Relaxed surfaces of Ti5C4Bi (P63/mmc)

Miller indices refer to the conventional cell with roughly a = 3.1 Å, c = 28.7 Å. A slab's termination, or an adsorbate's site, needn't be the most stable one. Unless it was free, the lattice is the bulk crystal's, which may come from another functional.

A (0001) slab (4 Bi, 16 C and 20 Ti atoms), relaxed in r2SCAN:
40
Lattice="3.1515 0 0 0 5.4586 0 0 0 43.3954" pbc="T T F"
Bi 1.576 1.099 7.39
Ti 1.576 4.543 9.737
Ti 0 1.811 9.771
C 0 5.431 10.741
C 1.576 2.727 10.771
Ti 1.576 0.906 12.135
Ti 0 3.623 12.129
C 0 1.807 13.28
C 1.576 4.542 13.277
Ti 1.576 2.719 14.524
Ti 0 5.449 14.522
C 1.576 0.9 15.758
C 0 3.63 15.756
Ti 0 1.81 16.914
Ti 1.576 4.54 16.913
C 1.576 2.719 18.272
C 0 5.449 18.272
Ti 1.576 0.9 19.28
Ti 0 3.629 19.279
Bi 0 1.809 21.699
Bi 1.576 4.538 21.696
Ti 1.576 0.9 24.116
Ti 0 3.629 24.116
C 1.576 2.719 25.123
C 0 5.449 25.124
Ti 0 1.81 26.483
Ti 1.576 4.539 26.482
C 1.576 0.9 27.639
C 0 3.63 27.637
Ti 1.576 2.72 28.874
Ti 0 5.448 28.871
C 0 1.813 30.119
C 1.576 4.537 30.115
Ti 1.576 0.894 31.267
Ti 0 3.635 31.26
C 0 5.456 32.625
C 1.576 2.701 32.654
Ti 1.576 4.541 33.624
Ti 0 1.814 33.659
Bi 0 3.828 36.006

A (10-13) slab (8 Bi, 32 C and 40 Ti atoms), relaxed in r2SCAN with the first 47 atoms held:
80
Lattice="3.1515 0 0 1.5758 29.8407 0 0 0 29.7843" pbc="T T F"
C 3.152 10.11 11.603
C 1.576 15.158 12.097
Ti 1.576 8.752 12.162
Ti 1.576 28.645 12.161
Ti 3.152 26.096 12.38
Ti 3.152 13.6 12.599
Ti 1.576 23.548 12.599
C 3.152 7.194 12.663
Ti 3.152 21.021 12.824
C 1.576 12.242 13.157
Ti 1.576 5.976 13.262
C 3.152 29.704 13.41
Bi 3.152 3.404 13.474
C 1.576 27.037 13.595
Ti 3.152 10.802 13.693
C 3.152 24.406 13.79
Bi 3.152 18.199 13.911
C 1.576 21.74 13.975
Ti 1.576 15.627 14.123
C 1.576 9.361 14.228
Ti 3.152 0.582 14.561
C 3.152 14.409 14.722
Ti 3.152 8.003 14.786
Ti 3.152 27.896 14.786
Ti 1.576 25.347 15.005
Ti 1.576 12.851 15.223
Ti 3.152 22.799 15.224
C 1.576 6.445 15.288
Ti 1.576 20.272 15.449
C 3.152 11.493 15.782
Ti 3.152 5.227 15.886
C 1.576 28.955 16.034
Bi 1.576 2.655 16.098
C 3.152 26.288 16.219
Ti 1.576 10.053 16.317
C 1.576 23.658 16.415
Bi 1.576 17.45 16.536
C 3.152 20.991 16.6
Ti 3.152 14.878 16.748
C 3.152 8.612 16.852
Ti 3.152 29.674 17.185
C 1.576 13.66 17.346
Ti 1.576 7.254 17.411
Ti 1.576 27.147 17.41
Ti 3.152 24.599 17.629
Ti 3.152 12.102 17.848
C 3.152 5.696 17.912
Ti 3.152 22.523 7.664
Ti 1.576 25.021 7.671
Bi 3.152 19.714 7.759
C 3.152 25.943 8.605
C 1.576 23.278 8.767
Ti 1.576 17.064 9.05
C 3.152 15.841 9.427
Ti 1.576 26.793 9.937
Ti 3.152 24.231 10.05
Ti 1.576 21.722 10.14
Ti 1.576 14.333 10.162
C 3.152 12.947 10.542
Bi 1.576 19.029 11.022
C 3.152 27.821 10.997
Ti 1.576 11.553 11.204
C 1.576 25.168 11.207
C 3.152 22.45 11.343
Ti 3.152 16.417 11.516
C 1.576 10.794 18.416
Ti 1.576 4.432 18.495
C 3.152 28.194 18.634
Ti 3.152 9.312 18.808
C 1.576 25.48 18.838
Bi 3.152 1.805 18.995
C 1.576 7.922 19.462
Ti 3.152 6.524 19.846
Ti 3.152 26.476 19.855
Ti 1.576 28.967 19.85
C 1.576 5.025 20.579
Ti 3.152 3.793 20.948
C 1.576 27.31 21.274
Ti 3.152 28.172 22.146
Bi 1.576 1.141 22.26
